Relaxed structures from a DFT study of C on As's site at the As core of the 90° Shockley partial in GaAs (F-43m)

They can include metastable forms and reference structures, such as a clean host or a free molecule. Learned potentials proposed many of the starting structures, and made any amorphous part.

The defect in the dipole's cell (As287CGa288, charge -1), relaxed in r2SCAN:
576
Lattice="19.6274 -19.6999 0.0151 21.968 19.6999 -0.0305 0 0 16.0337" pbc="T T T"
Ga 22.721 -15.994 0.009
As 15.679 -13.531 0.009
As 22.625 -13.537 0.007
Ga 18.001 -12.708 0.01
As 10.98 -10.252 0.021
As 17.972 -10.247 0.007
Ga 20.295 -9.431 0.005
As 20.333 -6.972 0.006
Ga 22.654 -6.15 -0.001
Ga 29.521 -6.18 0.003
Ga 8.595 -6.112 0.017
Ga 15.707 -6.135 0.002
As 8.502 -3.655 0.017
As 15.838 -3.679 -0.003
Ga 3.802 -2.865 0.013
Ga 18.202 -2.867 0.003
As 18.541 -0.422 0.002
Ga 1.098 0.415 0.02
As 35.44 2.823 0
As 21.146 2.869 -0.003
As 14.359 3.009 -0.01
Ga 23.48 3.7 -0.006
Ga 37.75 3.709 -0.015
Ga 16.644 3.753 0
As 30.603 6.094 0.027
As 16.71 6.188 0.005
As 23.585 6.157 -0.002
Ga 19.004 6.991 -0.001
Ga 25.916 6.968 0.003
Ga 32.937 6.955 -0.002
As 19.021 9.437 0.002
As 25.948 9.432 -0.001
Ga 14.419 10.212 0.022
Ga 21.318 10.263 -0.006
Ga 28.273 10.26 0.01
As 21.275 12.718 -0.012
As 28.246 12.726 -0.006
Ga 16.672 13.467 -0.016
Ga 23.578 13.541 -0.013
As 23.464 15.998 -0.024
As 3.441 -0.414 0.076
Ga 7.907 0.404 0.057
Ga 30.587 3.602 0.075
As 14.393 12.647 0.062
Ga 31.846 -3.053 0.19
Ga 13.891 0.625 0.27
As 32.417 -0.654 0.712
Ga 11.646 0.616 1.302
As 34.71 -0.622 1.736
Ga 12.18 -6.045 1.944
As 12.245 -3.562 1.853
As 28.794 -0.489 1.941
Ga 24.341 0.414 1.929
As 10.97 2.939 1.893
Ga 8.703 7.019 1.944
As 16.977 -16.817 2.009
Ga 19.283 -15.985 2.014
As 19.169 -13.532 2.011
As 26.045 -13.503 1.988
Ga 14.471 -12.743 2.015
Ga 21.476 -12.713 2.009
As 14.468 -10.259 2.009
As 21.442 -10.259 2.007
As 28.304 -10.253 1.987
Ga 30.613 -9.496 1.997
Ga 9.817 -9.388 2.029
Ga 16.804 -9.429 2.014
Ga 23.745 -9.431 2.006
As 30.597 -7.072 2.003
As 16.846 -6.96 2.019
As 23.775 -6.981 2.005
As 9.829 -6.894 2.016
Ga 19.187 -6.15 2.012
Ga 26.085 -6.18 1.993
As 5.018 -3.669 2.026
As 19.33 -3.691 2.013
As 26.178 -3.724 1.995
Ga 28.484 -2.95 1.972
Ga 35.088 -3.042 2
Ga 21.677 -2.863 1.991
Ga 14.694 -2.802 1.982
As 21.984 -0.413 1.984
Ga 17.508 0.412 2.034
Ga 39.26 0.428 1.968
As 4.237 2.873 1.998
As 17.719 2.87 2.006
As 24.645 2.863 1.986
Ga 27.022 3.647 1.99
Ga 34.15 3.57 2.005
Ga 20.024 3.696 2.006
Ga 6.491 3.757 1.96
Ga 13.209 3.836 1.964
As 27.094 6.122 1.998
As 34.101 6.073 1.994
As 20.129 6.152 2.004
As 13.262 6.257 1.993
Ga 29.439 6.936 2.038
Ga 15.571 6.989 2.008
Ga 22.438 6.982 2.004
As 15.574 9.423 2.021
As 22.471 9.442 2.002
As 29.464 9.427 2.013
Ga 17.863 10.243 2.005
Ga 24.787 10.265 2.003
As 17.822 12.691 2.001
As 24.758 12.728 1.996
Ga 20.106 13.523 1.993
Ga 27.076 13.569 2.001
As 19.982 15.976 1.973
Ga 22.265 16.814 1.975
As 21.948 19.272 1.983
Ga 32.884 -6.307 2.113
Ga 7.341 -2.789 2.064
As 15.215 -0.39 2.063
Ga 4.643 0.425 2.064
As 31.709 2.761 2.133
As 32.839 -3.878 2.228
As 7.028 -0.335 2.202
Ga 31.036 0.38 2.445
As 11.756 -0.354 3.633
Ga 11.194 -2.744 3.913
As 38.066 -0.431 3.912
Ga 27.659 0.385 3.905
Ga 35.68 0.409 3.874
Ga 9.857 3.808 3.924
As 9.845 6.238 3.942
As 20.436 -16.824 4.017
Ga 22.729 -15.994 4.021
As 15.675 -13.543 4.014
As 22.618 -13.543 4.014
Ga 17.999 -12.717 4.014
Ga 24.91 -12.719 4.008
As 10.983 -10.26 4.026
As 17.973 -10.257 4.013
As 24.867 -10.273 4.009
Ga 27.163 -9.474 3.999
Ga 13.306 -9.383 4.005
Ga 20.294 -9.439 4.012
As 20.335 -6.982 4.011
As 27.16 -7.043 4.007
As 13.328 -6.893 3.983
Ga 29.469 -6.328 4.012
Ga 22.652 -6.155 4.009
Ga 15.687 -6.104 4.021
Ga 8.672 -5.999 4.027
As 29.449 -3.915 4.008
As 36.221 -3.77 4.028
As 22.778 -3.7 4.005
As 15.795 -3.637 4.031
As 8.698 -3.49 4.03
Ga 3.772 -2.878 4.017
Ga 25.095 -2.882 4.001
Ga 18.187 -2.849 4.02
As 3.437 -0.422 4.017
As 25.357 -0.429 3.975
Ga 1.118 0.42 3.993
Ga 14.054 0.409 4.048
Ga 20.887 0.414 4.025
As 28.157 2.813 4.026
As 14.281 2.885 3.957
As 21.163 2.867 4.005
As 35.411 2.855 3.994
As 7.573 3.001 3.989
Ga 16.58 3.687 4.002
Ga 23.497 3.693 3.998
Ga 37.749 3.698 3.976
As 16.677 6.142 4.011
As 23.6 6.156 4.001
Ga 32.941 6.944 4.007
Ga 12.134 7.027 4.003
Ga 18.978 6.962 4.006
Ga 25.934 6.97 4.004
As 19.005 9.415 4.006
As 25.972 9.446 4.001
As 12.123 9.452 4.009
Ga 14.434 10.195 4.037
Ga 21.303 10.249 4.004
Ga 28.301 10.297 4.009
As 21.264 12.706 3.998
As 28.305 12.784 3.998
Ga 16.681 13.48 4.017
Ga 23.566 13.53 3.995
As 23.44 15.985 3.985
Ga 18.835 16.814 3.977
As 18.535 -0.405 4.077
Ga 30.575 3.601 4.13
As 30.599 6.091 4.072
As 14.418 12.622 4.077
Ga 31.663 -3.055 4.236
Ga 8.068 0.612 4.289
As 31.157 -0.648 4.768
Ga 10.308 0.606 5.328
As 28.86 -0.635 5.773
As 34.771 -0.484 5.926
Ga 39.241 0.417 5.927
As 10.939 2.93 5.907
As 16.955 -16.825 6.015
Ga 19.268 -15.997 6.019
As 19.16 -13.54 6.022
As 26.044 -13.501 6.026
Ga 14.508 -12.701 6.019
Ga 21.47 -12.722 6.021
As 21.433 -10.266 6.019
As 28.307 -10.254 6.005
As 14.487 -10.231 6.006
Ga 30.608 -9.473 6.034
Ga 9.818 -9.392 6.029
Ga 16.82 -9.42 6.016
Ga 23.736 -9.441 6.013
As 16.861 -6.96 6.011
As 23.762 -6.993 6.016
As 30.597 -7.047 6.041
As 9.828 -6.899 6.028
Ga 26.072 -6.208 6.022
Ga 19.198 -6.15 6.016
Ga 12.177 -6.047 6.007
As 26.139 -3.762 6.021
As 4.993 -3.699 6.013
As 19.342 -3.695 6.016
As 12.233 -3.559 6.005
Ga 28.44 -3.04 6.039
Ga 21.689 -2.869 6.025
Ga 35.063 -2.95 6.02
Ga 7.301 -2.808 6.013
As 22.003 -0.421 6.023
Ga 24.326 0.424 6.008
As 4.233 2.878 6.013
As 17.698 2.867 6.011
As 24.63 2.872 6.014
Ga 13.228 3.73 5.974
Ga 20.017 3.685 6.004
Ga 26.993 3.668 6.017
Ga 34.231 3.686 6.038
Ga 6.498 3.76 6.019
As 20.123 6.146 6.008
As 27.085 6.138 6.02
As 13.248 6.182 6
As 34.154 6.151 6.011
Ga 8.708 7.01 5.964
Ga 15.551 6.963 6.019
Ga 22.436 6.971 6.004
Ga 29.424 6.965 6.05
As 15.568 9.402 6.041
As 22.468 9.431 6.005
As 29.458 9.446 6.022
Ga 17.861 10.223 6.013
Ga 24.783 10.252 6.003
As 17.831 12.669 6.012
As 24.748 12.713 5.997
Ga 20.107 13.528 6.002
Ga 27.063 13.546 5.996
As 19.986 15.986 5.993
Ga 22.271 16.823 5.991
As 21.967 19.285 5.964
Ga 32.893 -6.293 6.091
Ga 14.649 -2.774 6.055
As 6.747 -0.398 6.095
Ga 4.465 0.415 6.054
Ga 17.331 0.421 6.071
As 32.853 -3.861 6.172
As 14.935 -0.323 6.197
As 31.907 2.816 6.153
Ga 32.542 0.429 6.469
As 10.198 -0.382 7.638
Ga 10.815 -2.769 7.912
Ga 27.935 0.353 7.949
Ga 35.921 0.386 7.882
Ga 9.873 3.782 7.927
As 20.429 -16.824 8.026
Ga 22.721 -15.993 8.027
As 15.68 -13.53 8.027
As 22.625 -13.536 8.025
Ga 18.002 -12.707 8.029
Ga 24.908 -12.672 8.017
As 10.981 -10.251 8.038
As 17.973 -10.246 8.026
As 24.882 -10.231 8.018
Ga 13.315 -9.412 8.014
Ga 20.296 -9.43 8.025
Ga 27.185 -9.42 8.008
As 20.334 -6.971 8.025
As 27.21 -6.979 8.03
As 13.356 -6.939 7.99
Ga 29.524 -6.185 8.05
Ga 8.595 -6.113 8.033
Ga 15.707 -6.135 8.017
Ga 22.656 -6.149 8.026
As 36.192 -3.793 8.024
As 8.502 -3.656 8.033
As 15.838 -3.678 8.011
As 22.814 -3.691 8.037
Ga 3.802 -2.865 8.03
Ga 18.202 -2.867 8.017
As 18.54 -0.422 8.017
As 25.527 -0.431 7.952
As 38.217 -0.438 7.965
Ga 1.099 0.416 8.037
Ga 20.863 0.419 8.003
As 28.199 2.812 8.002
As 35.442 2.825 8.021
As 7.63 2.885 8
As 21.146 2.869 8.013
As 14.359 3.009 8.008
Ga 23.479 3.701 8.013
Ga 37.752 3.71 8.004
Ga 16.643 3.753 8.017
As 30.603 6.097 8.048
As 9.839 6.216 7.965
As 16.71 6.188 8.023
As 23.585 6.158 8.014
Ga 12.13 7.013 8.004
Ga 19.004 6.991 8.015
Ga 25.916 6.969 8.019
Ga 32.937 6.957 8.016
As 12.114 9.45 8.03
As 19.021 9.437 8.019
As 25.948 9.432 8.014
Ga 14.421 10.211 8.044
Ga 21.318 10.263 8.01
Ga 28.273 10.26 8.026
As 21.276 12.719 8.006
As 28.245 12.726 8.01
Ga 16.674 13.466 8.009
Ga 23.578 13.542 8.003
As 23.465 15.998 7.994
Ga 18.82 16.794 8.003
As 29.535 -3.737 8.133
Ga 25.157 -2.876 8.055
As 3.442 -0.413 8.095
Ga 7.907 0.404 8.075
Ga 30.589 3.606 8.109
As 14.395 12.644 8.086
Ga 31.853 -3.042 8.239
Ga 13.89 0.625 8.286
As 32.413 -0.639 8.745
Ga 11.645 0.615 9.319
As 34.709 -0.62 9.754
As 12.244 -3.563 9.868
As 10.97 2.937 9.912
As 16.98 -16.816 10.028
Ga 19.285 -15.983 10.032
As 19.172 -13.531 10.03
As 26.049 -13.495 10.006
Ga 14.47 -12.743 10.033
Ga 21.479 -12.71 10.028
As 14.467 -10.259 10.026
As 21.446 -10.257 10.026
As 28.307 -10.24 10.009
Ga 9.817 -9.387 10.046
Ga 16.803 -9.43 10.031
Ga 23.749 -9.427 10.028
Ga 30.594 -9.43 10.049
As 16.843 -6.961 10.036
As 23.777 -6.98 10.026
As 9.829 -6.894 10.033
Ga 19.183 -6.151 10.029
Ga 26.081 -6.168 10.044
Ga 12.18 -6.045 9.96
As 5.02 -3.668 10.043
As 19.316 -3.691 10.033
Ga 21.658 -2.862 10.019
Ga 14.691 -2.803 9.996
As 28.821 -0.59 10.008
As 21.98 -0.412 10.002
Ga 17.506 0.412 10.049
Ga 24.339 0.415 9.958
Ga 39.263 0.429 9.988
As 4.239 2.877 10.015
As 17.719 2.87 10.021
As 24.643 2.866 10.006
Ga 34.147 3.57 10.026
Ga 20.023 3.697 10.021
Ga 27.018 3.657 10.017
Ga 6.493 3.763 9.978
Ga 13.211 3.831 9.986
As 27.092 6.131 10.017
As 34.101 6.074 10.011
As 20.129 6.153 10.02
As 13.267 6.251 10.02
Ga 8.706 7.03 9.965
Ga 15.573 6.991 10.028
Ga 22.438 6.984 10.019
As 15.576 9.424 10.043
As 22.471 9.443 10.017
As 29.463 9.431 10.03
Ga 17.866 10.241 10.024
Ga 24.787 10.268 10.017
As 17.824 12.688 10.023
As 24.759 12.73 10.011
Ga 20.107 13.522 10.012
Ga 27.077 13.57 10.017
As 19.992 15.976 10
Ga 22.273 16.816 9.997
As 21.951 19.274 10.002
As 30.56 -6.994 10.094
Ga 32.865 -6.292 10.121
As 26.26 -3.726 10.061
Ga 35.045 -3.043 10.05
Ga 7.342 -2.788 10.08
As 15.213 -0.393 10.077
Ga 4.645 0.428 10.082
Ga 29.438 6.941 10.057
As 7.029 -0.334 10.219
As 31.711 2.756 10.157
As 32.785 -3.872 10.292
Ga 28.647 -3.124 10.376
Ga 31.022 0.375 10.493
As 11.757 -0.355 11.65
Ga 11.194 -2.744 11.93
As 38.063 -0.429 11.93
Ga 27.666 0.382 11.91
Ga 35.675 0.41 11.888
Ga 9.858 3.811 11.941
As 20.443 -16.817 12.034
Ga 22.736 -15.983 12.038
As 15.675 -13.543 12.031
As 22.631 -13.529 12.031
Ga 17.999 -12.717 12.031
Ga 24.925 -12.691 12.025
As 10.982 -10.261 12.043
As 17.972 -10.258 12.03
As 24.899 -10.239 12.026
Ga 13.305 -9.384 12.022
Ga 20.293 -9.439 12.028
Ga 27.199 -9.405 12.016
As 20.329 -6.983 12.028
As 27.241 -6.966 12.025
As 13.325 -6.894 12
Ga 22.645 -6.155 12.025
Ga 15.684 -6.105 12.038
Ga 8.673 -5.998 12.044
Ga 29.467 -5.891 12.032
C 29.484 -3.883 12.049
As 36.219 -3.773 12.047
As 22.767 -3.702 12.021
As 15.785 -3.638 12.047
As 8.699 -3.489 12.047
Ga 3.778 -2.876 12.035
Ga 25.089 -2.904 12.015
Ga 18.172 -2.848 12.036
As 3.439 -0.42 12.034
As 25.359 -0.44 11.989
Ga 1.122 0.425 12.011
Ga 20.88 0.417 12.04
As 28.153 2.814 12.041
As 14.285 2.878 11.974
As 21.159 2.87 12.021
As 35.413 2.856 12.011
As 7.574 3.004 12.006
Ga 16.582 3.686 12.019
Ga 23.493 3.698 12.013
Ga 37.75 3.698 11.994
As 16.681 6.141 12.029
As 9.846 6.242 11.959
As 23.598 6.161 12.018
Ga 32.939 6.944 12.024
Ga 12.132 7.038 12.02
Ga 18.981 6.961 12.023
Ga 25.93 6.981 12.019
As 19.008 9.414 12.023
As 12.122 9.465 12.027
As 25.971 9.453 12.017
Ga 21.306 10.249 12.021
Ga 28.301 10.301 12.026
As 21.267 12.705 12.016
As 28.306 12.786 12.016
Ga 16.669 13.477 12.033
Ga 23.568 13.531 12.012
As 23.448 15.986 12.003
Ga 18.831 16.817 11.994
As 18.529 -0.405 12.093
Ga 14.056 0.403 12.064
Ga 30.569 3.602 12.145
As 30.597 6.092 12.088
Ga 14.432 10.21 12.054
As 14.403 12.634 12.093
Ga 31.342 -3.202 12.232
Ga 8.069 0.614 12.306
As 31.126 -0.711 12.781
Ga 10.309 0.606 13.344
Ga 28.562 -3.181 13.688
As 28.836 -0.703 13.749
As 34.761 -0.483 13.937
Ga 39.24 0.417 13.942
As 10.94 2.93 13.922
As 16.957 -16.825 14.032
Ga 19.27 -15.995 14.036
As 19.162 -13.539 14.038
As 26.048 -13.493 14.042
Ga 14.504 -12.704 14.035
Ga 21.471 -12.72 14.036
As 21.436 -10.265 14.034
As 14.484 -10.234 14.023
As 28.311 -10.242 14.017
Ga 9.817 -9.391 14.046
Ga 16.817 -9.422 14.032
Ga 23.739 -9.439 14.024
Ga 30.592 -9.409 14.019
As 16.856 -6.962 14.028
As 23.76 -6.994 14.028
As 30.564 -6.973 13.992
As 9.828 -6.899 14.045
Ga 19.192 -6.151 14.031
Ga 26.065 -6.201 14.007
Ga 12.176 -6.048 14.025
As 26.207 -3.768 13.992
As 4.995 -3.698 14.031
As 19.327 -3.696 14.028
As 12.231 -3.56 14.023
Ga 35.007 -2.952 14.001
Ga 21.668 -2.868 14.028
Ga 7.303 -2.807 14.031
As 21.996 -0.42 14.035
Ga 24.319 0.426 14.007
As 4.235 2.882 14.03
As 17.698 2.866 14.029
As 24.626 2.875 14.025
Ga 13.23 3.725 13.987
Ga 20.017 3.686 14.022
Ga 26.985 3.685 14.017
Ga 6.5 3.766 14.035
As 20.124 6.146 14.026
As 34.15 6.145 14.027
As 13.253 6.176 14.006
As 27.081 6.15 14.031
Ga 8.711 7.021 13.978
Ga 15.553 6.965 14.033
Ga 22.436 6.972 14.022
As 22.468 9.432 14.023
As 29.457 9.448 14.039
Ga 17.863 10.222 14.028
Ga 24.784 10.254 14.022
As 17.83 12.667 14.024
As 24.749 12.714 14.015
Ga 20.106 13.527 14.016
Ga 27.064 13.547 14.013
As 19.991 15.986 14.002
Ga 22.275 16.825 14.005
As 21.967 19.286 13.98
Ga 32.872 -6.277 14.114
As 32.784 -3.85 14.122
Ga 14.646 -2.776 14.075
As 6.748 -0.397 14.111
Ga 4.467 0.418 14.071
Ga 17.331 0.421 14.09
Ga 34.223 3.678 14.051
Ga 29.423 6.968 14.064
As 15.569 9.405 14.053
As 14.934 -0.325 14.215
As 31.902 2.797 14.158
Ga 32.518 0.397 14.455
As 10.199 -0.382 15.654
Ga 10.816 -2.769 15.931
Ga 27.916 0.367 15.88
Ga 35.914 0.384 15.893
Ga 9.873 3.781 15.941
As 20.429 -16.825 16.043
Ga 24.907 -12.673 16.034
As 24.882 -10.231 16.033
Ga 13.314 -9.413 16.031
Ga 27.185 -9.422 16.021
As 27.21 -6.98 16.023
As 13.356 -6.939 16.008
As 36.183 -3.793 15.995
As 22.809 -3.693 16.021
As 29.533 -3.73 15.955
Ga 25.15 -2.877 15.993
As 25.517 -0.43 15.952
As 38.212 -0.438 15.978
Ga 20.864 0.418 16.018
As 28.193 2.821 15.989
As 7.63 2.885 16.015
As 9.839 6.216 15.976
Ga 12.13 7.012 15.999
As 12.115 9.448 15.997
Ga 18.812 16.794 16
